Relaxed structures: Ibam Ba2ZnAs2(010) on F-43m GaN(110)

2 cells of Ba2ZnAs2(010) on 6 of GaN(110), with [001] along [1-10]; the film is strained by −2.0% and −2.8% in the plane and +1.6% along its normal. The learned potential PET-MAD placed the film on the substrate, for up to three pairs of terminations. DFT then relaxed up to 6 Å on each side of the interface, with the rest of the substrate held and the rest of the film rigid, and the same atoms of each slab alone.

The interface (32 As, 32 Ba, 72 Ga, 72 N and 16 Zn atoms), relaxed in r2SCAN+rVV10:
224
Lattice="6.359 0 0 0 13.4896 0 0 0 57.6" pbc="T T F"
N 0.003 3.362 6.727
N 3.182 3.362 6.727
N 0.003 7.858 6.727
N 3.182 7.858 6.727
N 0.003 12.355 6.727
N 3.182 12.355 6.727
Ga 1.592 2.466 6.955
Ga 4.771 2.466 6.955
Ga 1.592 6.962 6.955
Ga 4.771 6.962 6.955
Ga 1.592 11.459 6.955
Ga 4.771 11.459 6.955
Ga 0.002 0.015 8.285
Ga 3.182 0.015 8.285
N 1.591 1.116 8.325
N 4.771 1.116 8.325
Ga 0.002 4.512 8.285
Ga 3.182 4.512 8.285
N 1.591 5.612 8.325
N 4.771 5.612 8.325
Ga 0.002 9.008 8.285
Ga 3.182 9.008 8.285
N 1.591 10.109 8.325
N 4.771 10.109 8.325
Ga 1.591 2.258 9.937
Ga 4.77 2.258 9.937
N 0.001 3.382 9.91
N 3.18 3.382 9.91
Ga 1.591 6.754 9.937
Ga 4.77 6.754 9.937
N 0.001 7.878 9.91
N 3.18 7.878 9.91
Ga 1.591 11.251 9.937
Ga 4.77 11.251 9.937
N 0.001 12.375 9.91
N 3.18 12.375 9.91
Ga 0 0 11.503
Ga 3.179 0 11.503
N 1.59 1.124 11.503
N 4.769 1.124 11.503
Ga 0 4.497 11.503
Ga 3.179 4.497 11.503
N 1.59 5.621 11.503
N 4.769 5.621 11.503
Ga 0 8.993 11.503
Ga 3.179 8.993 11.503
N 1.59 10.117 11.503
N 4.769 10.117 11.503
Ga 1.59 2.248 13.093
Ga 4.769 2.248 13.093
N 0 3.372 13.093
N 3.179 3.372 13.093
Ga 1.59 6.745 13.093
Ga 4.769 6.745 13.093
N 0 7.869 13.093
N 3.179 7.869 13.093
Ga 1.59 11.241 13.093
Ga 4.769 11.241 13.093
N 0 12.365 13.093
N 3.179 12.365 13.093
Ga 0 0 14.682
Ga 3.179 0 14.682
N 1.59 1.124 14.682
N 4.769 1.124 14.682
Ga 0 4.497 14.682
Ga 3.179 4.497 14.682
N 1.59 5.621 14.682
N 4.769 5.621 14.682
Ga 0 8.993 14.682
Ga 3.179 8.993 14.682
N 1.59 10.117 14.682
N 4.769 10.117 14.682
Ga 1.59 2.248 16.272
Ga 4.769 2.248 16.272
N 0 3.372 16.272
N 3.179 3.372 16.272
Ga 1.59 6.745 16.272
Ga 4.769 6.745 16.272
N 0 7.869 16.272
N 3.179 7.869 16.272
Ga 1.59 11.241 16.272
Ga 4.769 11.241 16.272
N 0 12.365 16.272
N 3.179 12.365 16.272
Ga 0 0 17.862
Ga 3.179 0 17.862
N 1.59 1.124 17.862
N 4.769 1.124 17.862
Ga 0 4.497 17.862
Ga 3.179 4.497 17.862
N 1.59 5.621 17.862
N 4.769 5.621 17.862
Ga 0 8.993 17.862
Ga 3.179 8.993 17.862
N 1.59 10.117 17.862
N 4.769 10.117 17.862
N 3.179 7.836 19.408
N -0.001 7.85 19.43
Ga 1.601 11.267 19.432
Ga 4.757 11.267 19.432
N -0.001 12.361 19.432
Ga 1.597 2.256 19.462
Ga 4.761 2.256 19.462
N -0.001 3.365 19.469
N 3.179 3.379 19.466
Ga 1.587 6.707 19.454
Ga 4.771 6.707 19.454
N 3.179 12.401 19.486
Ga 3.179 8.999 20.914
Ga 6.358 0.026 20.968
N 1.582 5.578 21.03
N 4.775 5.578 21.03
Ga 6.358 9.022 20.951
N 1.601 10.139 21.012
N 4.756 10.139 21.012
Ga 3.179 0.056 21.096
N 1.569 1.144 21.076
N 4.788 1.144 21.076
Ga 3.178 4.443 21.143
Ga 6.358 4.459 21.087
N 3.178 7.77 22.445
N 6.358 7.893 22.527
Ga 1.551 6.71 22.582
Ga 4.805 6.71 22.582
Ga 1.622 11.271 22.624
Ga 4.734 11.271 22.625
N 6.358 12.319 22.575
Ga 1.608 2.312 22.71
Ga 4.748 2.312 22.71
N 3.178 3.352 22.722
N 3.178 12.393 22.722
N 6.357 3.444 22.786
Ga 3.178 9.09 23.724
Ga 6.357 0.226 23.829
Ga 6.357 9.247 23.862
N 1.646 10.042 24.176
N 4.71 10.042 24.176
N 1.574 1.105 24.294
N 4.781 1.104 24.294
N 1.49 5.926 24.306
N 4.865 5.926 24.306
Ga 3.178 0.019 24.384
Ga 6.357 4.689 24.38
Ga 3.177 6.09 25.04
Ba 3.177 3.008 25.735
Ba 6.356 7.266 26.491
Ba 3.176 10.229 26.619
Ba 6.356 0.677 26.859
As 6.356 3.911 26.851
As 3.176 13.388 27.118
As 3.176 6.806 27.289
As 6.356 10.648 27.275
Zn 1.61 5.118 28.396
Zn 4.742 5.118 28.395
Zn 1.545 11.977 28.67
Zn 4.807 11.977 28.67
As 3.176 3.817 29.865
As 6.356 6.495 29.943
As 3.176 10.652 30.124
As 6.356 13.444 30.093
Ba 3.176 0.577 30.471
Ba 6.355 3.238 30.52
Ba 3.176 7.232 30.467
Ba 6.356 9.822 30.455
Ba 3.175 3.926 33.457
Ba 6.355 6.55 33.456
Ba 3.175 10.671 33.457
Ba 6.355 13.295 33.456
As 3.177 0.534 33.892
As 6.354 3.198 33.891
As 3.177 7.278 33.892
As 6.354 9.943 33.891
Zn 1.584 1.867 35.374
Zn 4.767 1.864 35.376
Zn 1.584 8.612 35.374
Zn 4.767 8.609 35.376
As 6.357 0.532 36.857
As 3.175 3.199 36.855
As 6.357 7.277 36.857
As 3.175 9.944 36.855
Ba 6.354 3.93 37.29
Ba 3.176 6.548 37.292
Ba 6.354 10.675 37.29
Ba 3.176 13.293 37.292
Ba 6.354 0.553 40.285
Ba 3.176 3.178 40.284
Ba 6.354 7.298 40.285
Ba 3.176 9.923 40.284
As 6.356 3.906 40.72
As 3.174 6.571 40.719
As 6.356 10.651 40.72
As 3.174 13.315 40.719
Zn 1.588 5.237 42.204
Zn 4.764 5.24 42.202
Zn 1.588 11.982 42.204
Zn 4.764 11.985 42.202
As 3.178 3.904 43.684
As 6.355 6.572 43.683
As 3.178 10.649 43.684
As 6.355 13.317 43.683
Ba 3.175 0.557 44.118
Ba 6.355 3.176 44.12
Ba 3.175 7.302 44.118
Ba 6.355 9.92 44.12
Ba 3.172 3.937 47.063
Ba 6.353 6.543 47.062
Ba 3.172 10.682 47.063
Ba 6.353 13.287 47.062
As 3.175 0.492 47.541
As 6.352 3.239 47.54
As 3.175 7.237 47.541
As 6.352 9.984 47.54
Zn 1.584 1.868 48.955
Zn 4.765 1.869 48.955
Zn 1.584 8.613 48.955
Zn 4.765 8.614 48.955
As 6.351 0.483 50.418
As 3.17 3.25 50.42
As 6.351 7.228 50.418
As 3.17 9.995 50.42
Ba 6.351 3.817 50.91
Ba 3.173 6.659 50.907
Ba 6.351 10.562 50.91
Ba 3.173 13.404 50.907

The strained slab of Ibam Ba2ZnAs2(010) alone (32 As, 32 Ba and 16 Zn atoms), relaxed in r2SCAN+rVV10:
80
Lattice="6.359 0 0 0 13.4896 0 0 0 38.4" pbc="T T F"
Ba 6.341 0.456 7.099
Ba 3.161 3.266 7.1
Ba 6.341 7.2 7.098
Ba 3.162 10.011 7.1
As 6.341 3.82 7.568
As 3.161 6.647 7.568
As 6.341 10.565 7.567
As 3.162 13.392 7.569
Zn 1.572 5.234 9.013
Zn 4.751 5.233 9.013
Zn 1.572 11.978 9.013
Zn 4.752 11.978 9.013
As 3.161 3.861 10.446
As 6.341 6.604 10.447
As 3.162 10.606 10.446
As 6.342 13.349 10.446
Ba 3.163 0.558 10.889
Ba 6.341 3.16 10.886
Ba 3.162 7.303 10.889
Ba 6.342 9.904 10.886
Ba 3.166 3.912 13.877
Ba 6.346 6.537 13.876
Ba 3.166 10.657 13.877
Ba 6.346 13.282 13.876
As 3.168 0.52 14.312
As 6.345 3.185 14.311
As 3.168 7.265 14.312
As 6.345 9.93 14.311
Zn 1.575 1.854 15.794
Zn 4.758 1.851 15.796
Zn 1.575 8.599 15.794
Zn 4.758 8.596 15.796
As 6.348 0.519 17.276
As 3.166 3.186 17.275
As 6.348 7.263 17.276
As 3.166 9.931 17.275
Ba 6.346 3.916 17.71
Ba 3.167 6.535 17.712
Ba 6.346 10.661 17.71
Ba 3.167 13.279 17.712
Ba 6.345 0.54 20.705
Ba 3.167 3.164 20.704
Ba 6.345 7.285 20.705
Ba 3.167 9.909 20.704
As 6.347 3.893 21.139
As 3.165 6.557 21.139
As 6.347 10.637 21.139
As 3.165 13.302 21.139
Zn 1.579 5.223 22.624
Zn 4.755 5.226 22.622
Zn 1.579 11.968 22.624
Zn 4.755 11.971 22.622
As 3.169 3.891 24.104
As 6.346 6.559 24.103
As 3.169 10.636 24.104
As 6.346 13.303 24.103
Ba 3.166 0.544 24.538
Ba 6.346 3.162 24.539
Ba 3.166 7.289 24.538
Ba 6.346 9.907 24.539
Ba 3.163 3.923 27.482
Ba 6.344 6.529 27.482
Ba 3.163 10.668 27.482
Ba 6.344 13.274 27.482
As 3.166 0.479 27.961
As 6.343 3.225 27.96
As 3.166 7.224 27.961
As 6.343 9.97 27.96
Zn 1.575 1.854 29.375
Zn 4.756 1.856 29.375
Zn 1.575 8.599 29.375
Zn 4.756 8.6 29.375
As 6.343 0.47 30.838
As 3.161 3.237 30.84
As 6.343 7.215 30.838
As 3.161 9.982 30.84
Ba 6.342 3.804 31.33
Ba 3.164 6.646 31.327
Ba 6.342 10.548 31.33
Ba 3.164 13.391 31.327
